Relaxed structures from a DFT study of a stack of amorphous HfO2 on amorphous Al2O3

They can include metastable forms and reference structures, such as a clean host or a free molecule. Learned potentials proposed many of the starting structures, and made any amorphous part.

A periodic cell (Al52Hf40O158), relaxed in r2SCAN:
250
Lattice="11 0 0 0 11 0 0 0 23.3476" pbc="T T T"
Al 3.318 7.167 0.018
O 0.764 4.521 0.149
Hf 0.058 6.56 0.246
Hf 1.203 9.509 0.34
Hf 4.704 2.299 0.443
O 2.427 0.175 0.53
O 9.68 3.082 0.509
O 3.764 5.458 0.529
O 7.129 7.264 0.622
Hf 8.178 1.846 0.809
Hf 4.524 9.995 0.972
Hf 8.075 8.948 1.091
O 1.753 7.613 1.165
O 10.061 8.234 1.152
O 4.433 7.831 1.327
O 8.605 10.986 1.472
O 7.486 4.976 1.587
O 0.999 1.945 1.679
Hf 5.365 5.822 1.849
O 6.323 9.831 1.801
O 4.412 1.152 2.01
O 5.07 3.761 1.957
O 10.196 5.647 2.014
Hf 0.08 3.776 2.152
O 0.883 9.869 2.349
O 7.065 1.766 2.615
O 3.439 9.937 2.648
Hf 2.351 0.726 2.757
O 1.65 4.414 3.048
Hf 2.902 7.997 3.067
Hf 10.669 8.339 3.149
O 8.448 9.036 3.17
Hf 8.437 5.264 3.332
O 3.912 6.28 3.322
Hf 7.388 10.896 3.373
O 9.549 3.48 3.53
O 6.602 6.463 3.489
Hf 5.29 2.632 3.663
O 1.184 7.182 3.697
O 3.48 1.83 4.136
O 9.423 6.962 4.182
O 7.09 3.968 4.339
O 1.258 0.858 4.443
O 8.966 0.559 4.488
O 4.508 4.227 4.611
Hf 2.604 5.162 4.608
Hf 7.46 7.932 4.733
O 6.353 9.749 4.721
O 3.21 8.527 4.953
O 10.773 9.157 4.978
O 6.451 1.555 5.148
Hf 8.39 2.51 5.052
Hf 10.767 0.106 5.486
O 1.901 3.516 5.57
Hf 5.712 5.552 5.639
O 7.744 6.048 5.752
O 5.753 7.582 5.862
O 1.32 6.055 6.045
Hf 4.635 9.28 6.02
O 4.173 0.26 6.074
Hf 2.626 1.63 6.1
O 10.048 5.084 6.124
Hf 10.519 7.181 6.087
O 10.284 2.086 6.183
O 8.577 8.607 6.221
O 3.807 5.864 6.465
O 1.414 0.02 6.831
O 8.094 3.174 6.909
O 4.334 2.812 6.993
Hf 0.629 4.129 7.013
Hf 5.647 1.236 7.181
O 0.909 8.208 7.316
O 9.9 10.622 7.411
O 7.726 0.82 7.5
O 6.269 5.008 7.52
Hf 8.416 5.109 7.486
Hf 7.92 9.832 7.584
Hf 2.547 6.953 7.656
O 5.877 10.114 7.681
O 1.593 2.429 7.833
O 3.693 8.696 7.837
O 9.585 6.924 7.859
Hf 9.42 1.797 8.083
O 10.061 3.807 8.419
O 1.488 5.336 8.402
Hf 0.643 9.935 8.364
Hf 4.867 4.031 8.615
O 3.858 0.786 8.655
O 5.993 2.357 8.917
O 4.109 5.902 9.291
O 10.987 0.82 9.369
O 8.388 9.242 9.374
Hf 4.276 9.927 9.416
O 8.366 5.48 9.539
Hf 2.208 1.657 9.609
O 3.172 3.517 9.681
O 2.119 10.341 9.747
O 2.218 7.313 9.927
Hf 9.423 7.33 9.867
O 10.984 8.683 9.918
O 8.845 2.181 9.99
O 5.789 8.451 10.009
Hf 2.172 5.235 10.292
O 5.851 10.945 10.412
Hf 9.572 4.051 10.518
O 0.771 3.792 10.557
O 5.61 3.989 10.78
Hf 5.602 1.895 10.87
Hf 4.533 7.133 10.861
O 10.521 6.048 11.008
Hf 7.24 9.603 11.066
O 3.718 1.5 11.239
O 3.636 8.954 11.231
Hf 10.186 0.839 11.291
Hf 1.518 8.886 11.349
O 8.366 7.864 11.495
O 1.281 1.448 11.583
O 8.24 0.27 11.766
O 8.239 4.431 12.045
O 3.204 5.948 12.005
O 6.131 6.49 12.024
O 10.155 2.692 12.112
Al 6.505 4.746 12.053
O 10.975 10.113 12.101
Al 0.863 3.174 12.224
Al 2.74 1.21 12.721
O 6.468 2.079 12.694
Al 10.737 6.27 12.769
O 1.11 7.446 12.827
Al 7.474 7.322 12.974
O 6.822 9.088 12.999
O 0.628 4.769 13.103
O 2.124 10.456 13.208
Al 8.119 1.326 13.326
O 2.239 2.911 13.355
O 4.248 0.641 13.641
O 9.06 6.33 13.562
Al 2.735 6.607 13.624
O 9.817 0.722 13.685
O 6.57 4.583 13.849
Al 0.334 10.663 13.868
Al 8.361 4.535 13.97
O 3.533 8.194 13.994
Al 5.623 1.546 14.189
O 8.627 2.803 14.296
Al 3.572 10.017 14.255
O 7.016 0.471 14.526
O 4.362 5.862 14.481
Al 1.518 4.086 14.673
O 6.743 7.29 14.738
Al 6.826 9.707 14.665
O 0.865 1.196 14.881
Al 10.218 2.108 14.912
Al 4.887 7.528 15.016
Al 5.376 4.606 15.126
O 1.94 5.838 15.069
O 10.822 9.625 15.208
O 10.832 3.798 15.348
O 5.171 9.495 15.297
O 5.219 2.796 15.391
O 8.222 9.167 15.611
O 8.418 5.191 15.791
O 3.066 10.809 15.773
Al 8.203 7.287 15.879
Al 2.19 1.343 16.035
O 2.405 3.197 15.983
O 9.977 7.066 16.203
O 9.652 1.202 16.324
Al 9.32 10.404 16.346
Al 10.245 5.174 16.431
Al 0.053 8.442 16.5
O 4.298 7.34 16.681
Al 2.279 6.256 16.807
O 5.847 4.887 16.876
Al 4.341 10.301 16.995
O 1.623 7.918 17.149
Al 5.508 2.394 17.161
O 5.304 0.72 17.338
Al 7.632 4.657 17.327
O 0.728 5.498 17.349
O 7.25 2.845 17.362
O 7.357 7.167 17.478
Al 8.517 1.648 17.563
O 10.344 9.684 17.631
O 8.012 10.971 17.602
O 2.488 1.55 17.744
Al 2.537 3.389 17.777
Al 5.612 7.62 17.807
O 9.588 4.376 17.935
O 3.194 5.174 17.899
O 5.521 9.335 18.026
O 2.958 10.071 18.198
O 4.412 3.164 18.414
Al 4.906 4.981 18.453
Al 2.118 8.656 18.682
Al 6.863 10.26 18.691
O 1.17 3.541 18.949
Al 0.161 5.046 19.026
O 9.139 2.051 19.134
O 7.618 5.129 19.066
Al 2.691 0.509 19.247
O 5.324 6.586 19.173
Al 10.694 10.374 19.232
Al 8.01 6.98 19.263
O 0.859 0.632 19.55
O 9.731 6.886 19.502
O 7.651 8.87 19.501
Al 8.822 3.843 19.584
O 0.684 8.989 19.675
O 3.067 7.923 19.941
O 1.123 6.257 19.959
O 6.71 0.438 20.089
Al 1.004 2.304 20.198
O 2.757 1.994 20.288
O 5.361 4.443 20.271
Al 3.983 3.215 20.387
O 9.455 10.782 20.393
Al 8.272 1.284 20.532
O 10.27 4.236 20.544
Al 0.008 7.558 20.456
O 3.791 10.651 20.533
Al 2.696 6.316 20.776
O 7.843 3.048 20.861
Al 5.732 6.1 20.982
O 7.274 6.99 20.999
O 2.99 4.539 21.12
Al 3.99 8.897 21.139
Al 7.258 8.729 21.213
Al 5.292 0.32 21.256
O 5.077 2.251 21.419
O 5.673 9.385 21.545
Al 6.392 3.5 21.645
O 4.334 6.977 21.716
O 0.489 2.423 21.91
Al 9.55 10.635 22.141
O 0.073 8.095 22.167
O 8.484 1.02 22.31
Al 10.385 3.881 22.351
O 6.4 5.11 22.413
O 1.949 6.36 22.424
O 8.397 9.316 22.44
O 9.451 5.549 22.722
O 3.127 8.977 22.777
Al 2.516 4.575 22.898
O 0.086 10.964 22.89
O 5.181 0.406 23.036
O 2.838 2.812 23.232
Al 1.359 1.565 23.284
O 6.632 2.737 23.301
Al 7.786 5.738 23.332

A periodic cell (Al52Hf40O158), relaxed in HSE06:
250
Lattice="11 0 0 0 11 0 0 0 23.3476" pbc="T T T"
Al 3.315 7.171 0.016
O 0.761 4.525 0.15
Hf 0.05 6.561 0.244
Hf 1.196 9.518 0.338
Hf 4.701 2.294 0.433
O 2.412 0.186 0.521
O 9.678 3.075 0.508
O 3.764 5.462 0.524
O 7.142 7.269 0.601
Hf 8.173 1.842 0.796
Hf 4.522 9.998 0.968
O 10.057 8.232 1.15
Hf 8.073 8.949 1.077
O 1.746 7.622 1.156
O 4.426 7.827 1.329
O 8.595 10.987 1.467
O 7.463 4.986 1.582
O 1.003 1.955 1.681
O 6.322 9.829 1.793
Hf 5.347 5.812 1.859
O 4.401 1.141 1.995
O 5.058 3.751 1.957
O 10.179 5.639 2.006
Hf 0.077 3.783 2.153
O 0.864 9.883 2.338
O 7.055 1.758 2.604
O 3.414 9.931 2.623
Hf 2.352 0.729 2.75
O 1.628 4.424 3.073
Hf 2.895 7.994 3.059
Hf 10.655 8.365 3.148
O 8.445 9.036 3.159
Hf 8.431 5.266 3.32
O 3.894 6.27 3.316
Hf 7.396 10.894 3.365
O 9.543 3.49 3.529
O 6.599 6.461 3.492
Hf 5.299 2.631 3.665
O 1.169 7.217 3.695
O 3.491 1.824 4.134
O 9.419 6.965 4.178
O 7.094 3.964 4.332
O 1.271 0.856 4.446
O 8.972 0.569 4.478
O 4.522 4.229 4.613
Hf 2.618 5.149 4.621
Hf 7.467 7.929 4.732
O 6.365 9.746 4.716
O 3.24 8.536 4.932
O 10.761 9.165 4.981
O 6.462 1.559 5.149
Hf 8.394 2.512 5.052
Hf 10.773 0.114 5.487
O 1.912 3.511 5.583
Hf 5.723 5.553 5.645
O 7.752 6.042 5.75
O 5.77 7.583 5.865
O 1.331 6.055 6.045
Hf 4.651 9.278 6.017
O 4.183 0.26 6.088
Hf 2.634 1.624 6.097
O 10.065 5.092 6.141
Hf 10.527 7.183 6.085
O 10.286 2.079 6.183
O 8.575 8.607 6.223
O 3.816 5.873 6.459
O 1.412 0.021 6.83
O 8.114 3.174 6.91
O 4.349 2.806 7.004
Hf 0.643 4.127 7.024
Hf 5.654 1.233 7.193
O 0.915 8.207 7.316
O 9.903 10.624 7.41
O 7.732 0.819 7.513
O 6.28 5.001 7.519
Hf 8.431 5.111 7.486
Hf 7.93 9.832 7.587
Hf 2.551 6.956 7.653
O 5.889 10.111 7.679
O 1.605 2.421 7.837
O 3.705 8.691 7.831
O 9.588 6.931 7.859
Hf 9.429 1.799 8.086
O 10.074 3.804 8.424
O 1.516 5.329 8.4
Hf 0.645 9.938 8.366
Hf 4.887 4.025 8.626
O 3.877 0.781 8.675
O 6.002 2.351 8.931
O 4.132 5.888 9.312
O 10.997 0.807 9.373
O 8.388 9.234 9.377
Hf 4.285 9.917 9.419
O 8.384 5.479 9.536
Hf 2.221 1.649 9.615
O 3.19 3.505 9.683
O 2.127 10.334 9.742
O 2.236 7.302 9.919
Hf 9.425 7.329 9.869
O 10.995 8.678 9.918
O 8.88 2.178 9.998
O 5.789 8.453 10.018
Hf 2.204 5.229 10.288
O 5.85 10.937 10.428
Hf 9.588 4.056 10.526
O 0.789 3.81 10.571
O 5.619 3.977 10.791
Hf 5.593 1.887 10.878
Hf 4.541 7.132 10.872
O 10.509 6.049 11.02
Hf 7.246 9.6 11.074
O 3.633 8.947 11.229
Hf 10.195 0.849 11.3
O 3.711 1.494 11.253
Hf 1.52 8.881 11.348
O 8.369 7.864 11.498
O 1.284 1.455 11.584
O 8.248 0.269 11.766
O 8.244 4.428 12.047
O 3.209 5.952 12.01
O 6.141 6.485 12.024
O 10.167 2.705 12.114
Al 6.515 4.742 12.056
O 10.989 10.116 12.104
Al 0.87 3.181 12.232
Al 2.735 1.211 12.734
O 6.465 2.069 12.698
Al 10.741 6.266 12.775
O 1.111 7.442 12.826
Al 7.481 7.316 12.977
O 6.832 9.081 13.001
O 0.634 4.771 13.116
O 2.126 10.464 13.223
Al 8.116 1.321 13.326
O 2.23 2.905 13.368
O 9.063 6.324 13.566
Al 2.735 6.606 13.63
O 4.243 0.646 13.653
O 9.824 0.731 13.673
O 6.575 4.586 13.849
Al 0.335 10.666 13.873
Al 8.363 4.533 13.967
O 3.529 8.196 14.001
Al 5.625 1.541 14.196
O 8.625 2.799 14.289
Al 3.571 10.021 14.266
O 7.016 0.462 14.521
O 4.366 5.867 14.483
Al 1.508 4.083 14.683
O 6.745 7.298 14.74
Al 6.825 9.696 14.666
O 0.855 1.193 14.894
Al 10.213 2.107 14.909
Al 4.884 7.531 15.02
Al 5.381 4.612 15.124
O 1.943 5.832 15.074
O 10.812 9.628 15.209
O 10.821 3.799 15.35
O 5.168 9.497 15.291
O 5.223 2.803 15.386
O 8.218 9.166 15.618
O 8.414 5.191 15.795
O 3.066 10.812 15.781
Al 8.2 7.288 15.883
Al 2.184 1.344 16.039
O 2.393 3.193 15.99
O 9.972 7.068 16.205
O 9.632 1.201 16.314
Al 9.316 10.405 16.346
Al 10.233 5.173 16.435
Al 0.044 8.446 16.501
O 4.311 7.344 16.684
Al 2.257 6.25 16.81
O 5.842 4.881 16.875
Al 4.341 10.312 17
Al 5.502 2.406 17.156
O 1.614 7.916 17.15
O 5.297 0.734 17.328
Al 7.625 4.66 17.33
O 7.244 2.849 17.361
O 0.712 5.498 17.353
O 7.356 7.159 17.481
Al 8.504 1.648 17.557
O 10.347 9.695 17.627
O 8.009 10.971 17.603
O 2.477 1.55 17.747
Al 2.531 3.387 17.781
Al 5.617 7.626 17.808
O 9.581 4.377 17.938
O 3.183 5.175 17.892
O 5.524 9.343 18.02
O 2.956 10.071 18.2
O 4.401 3.172 18.408
Al 4.893 4.987 18.443
Al 2.112 8.659 18.682
Al 6.868 10.255 18.692
O 1.165 3.545 18.952
Al 0.15 5.046 19.032
O 9.128 2.05 19.125
O 7.614 5.126 19.068
Al 2.685 0.511 19.246
O 5.315 6.586 19.167
Al 10.693 10.379 19.229
Al 8.009 6.971 19.264
O 9.729 6.874 19.507
O 7.65 8.865 19.496
O 0.858 0.634 19.558
Al 8.816 3.837 19.579
O 0.673 8.987 19.668
O 3.053 7.929 19.947
O 1.119 6.255 19.961
O 6.704 0.432 20.087
Al 1.005 2.308 20.2
O 2.756 1.998 20.28
O 5.351 4.445 20.262
Al 3.977 3.223 20.384
O 9.45 10.785 20.383
Al 8.264 1.282 20.522
O 10.263 4.223 20.545
Al 0.005 7.555 20.453
O 3.784 10.653 20.532
O 7.832 3.041 20.848
Al 2.692 6.32 20.78
Al 5.726 6.099 20.973
O 7.263 6.993 20.988
O 2.987 4.545 21.12
Al 3.983 8.899 21.138
Al 5.285 0.317 21.247
Al 7.25 8.729 21.203
O 5.069 2.257 21.416
O 5.666 9.386 21.53
Al 6.387 3.5 21.634
O 4.327 6.978 21.71
O 0.494 2.427 21.912
Al 9.542 10.637 22.128
O 0.065 8.084 22.162
O 8.481 1.022 22.299
Al 10.382 3.879 22.354
O 6.404 5.108 22.394
O 1.946 6.361 22.427
O 8.387 9.323 22.427
O 9.447 5.54 22.723
O 3.13 8.982 22.78
Al 2.514 4.582 22.895
O 0.073 10.955 22.882
O 5.172 0.405 23.024
O 2.837 2.822 23.231
Al 1.361 1.583 23.288
O 6.625 2.736 23.292
Al 7.779 5.735 23.326
